Relaxed structures: YMnC2

One point defect at a time was put into YMnC2: C vacancy; Mn vacancy. The perfect cell has 32 atoms. Its lattice was held, and the atoms relaxed.

YMnC2 (P63/mmc), spin-polarized, relaxed in r2SCAN:
{"group": "P6_3/mmc", "cell": {"a": 3.485, "c": 9.381}, "sites": [["C", "4f", "1/3", "2/3", 0.1726], ["Mn", "2d", "1/3", "2/3", 0.75], ["Y", "2a", 0, 0, 0]]}

YMnC2 (P63/mmc), spin-polarized, relaxed in r2SCAN+rVV10:
{"group": "P6_3/mmc", "cell": {"a": 3.471, "c": 9.367}, "sites": [["C", "4f", "1/3", "2/3", 0.1724], ["Mn", "2d", "1/3", "2/3", 0.75], ["Y", "2a", 0, 0, 0]]}

A neutral C vacancy in YMnC2 (P63/mmc), 32-atom cell, spin-polarized, relaxed in r2SCAN:
{"group": "P3m1", "cell": {"a": 6.97, "c": 9.381}, "sites": [["C", "1a", 0, 0, 0.8346], ["C", "1c", "2/3", "1/3", 0.173], ["C", "1c", "2/3", "1/3", 0.3287], ["C", "3d", 0.167, 0.3339, 0.1722], ["C", "3d", 0.1677, 0.3355, 0.3271], ["C", "3d", 0.501, 0.002, 0.8258], ["C", "3d", 0.5013, 0.0026, 0.672], ["Mn", "1a", 0, 0, 0.2518], ["Mn", "1c", "2/3", "1/3", 0.7491], ["Mn", "3d", 0.159, 0.3179, 0.753], ["Mn", "3d", 0.5002, 0.0003, 0.2494], ["Y", "1b", "1/3", "2/3", 0.504], ["Y", "1b", "1/3", "2/3", 0.9989], ["Y", "3d", 0.3328, 0.1664, 0.9996], ["Y", "3d", 0.3387, 0.1693, 0.4966]]}

A neutral C vacancy in YMnC2 (P63/mmc), 32-atom cell, spin-polarized, relaxed in r2SCAN+rVV10:
{"group": "P3m1", "cell": {"a": 6.941, "c": 9.367}, "sites": [["C", "1a", 0, 0, 0.834], ["C", "1c", "2/3", "1/3", 0.173], ["C", "1c", "2/3", "1/3", 0.329], ["C", "3d", 0.1669, 0.3339, 0.1721], ["C", "3d", 0.1676, 0.3352, 0.3273], ["C", "3d", 0.5008, 0.0015, 0.826], ["C", "3d", 0.5013, 0.0025, 0.6718], ["Mn", "1a", 0, 0, 0.2517], ["Mn", "1c", "2/3", "1/3", 0.7492], ["Mn", "3d", 0.1589, 0.3179, 0.7528], ["Mn", "3d", 0.5001, 0.0002, 0.2494], ["Y", "1b", "1/3", "2/3", 0.5039], ["Y", "1b", "1/3", "2/3", 0.9988], ["Y", "3d", 0.333, 0.1665, 0.9997], ["Y", "3d", 0.3384, 0.1692, 0.4968]]}

A neutral Mn vacancy in YMnC2 (P63/mmc), 32-atom cell, spin-polarized, relaxed in r2SCAN:
{"group": "P-6m2", "cell": {"a": 6.97, "c": 9.381}, "sites": [["C", "2h", "1/3", "2/3", 0.078], ["C", "2i", "2/3", "1/3", 0.4218], ["C", "6n", 0.1678, 0.3357, 0.4223], ["C", "6n", 0.3217, 0.1608, 0.0742], ["Mn", "1d", "1/3", "2/3", 0.5], ["Mn", "3j", 0.1674, 0.3348, 0], ["Mn", "3k", 0.3361, 0.168, 0.5], ["Y", "2g", 0, 0, 0.2526], ["Y", "6n", 0.5003, 0.0005, 0.2452]]}

A neutral Mn vacancy in YMnC2 (P63/mmc), 32-atom cell, spin-polarized, relaxed in PBEsol:
{"group": "P-6m2", "cell": {"a": 6.715, "c": 9.394}, "sites": [["C", "2h", "1/3", "2/3", 0.0775], ["C", "2i", "2/3", "1/3", 0.4221], ["C", "6n", 0.1678, 0.3357, 0.4226], ["C", "6n", 0.323, 0.1615, 0.0754], ["Mn", "1d", "1/3", "2/3", 0.5], ["Mn", "3j", 0.1644, 0.3289, 0], ["Mn", "3k", 0.3323, 0.1661, 0.5], ["Y", "2g", 0, 0, 0.2505], ["Y", "6n", 0.5005, 0.0009, 0.2454]]}

A neutral Mn vacancy in YMnC2 (P63/mmc), 32-atom cell, spin-polarized, relaxed in r2SCAN+rVV10:
{"group": "P-6m2", "cell": {"a": 6.941, "c": 9.367}, "sites": [["C", "2h", "1/3", "2/3", 0.0782], ["C", "2i", "2/3", "1/3", 0.4216], ["C", "6n", 0.1678, 0.3357, 0.4221], ["C", "6n", 0.3223, 0.1611, 0.0744], ["Mn", "1d", "1/3", "2/3", 0.5], ["Mn", "3j", 0.1674, 0.3348, 0], ["Mn", "3k", 0.3357, 0.1678, 0.5], ["Y", "2g", 0, 0, 0.2524], ["Y", "6n", 0.5003, 0.0006, 0.2452]]}
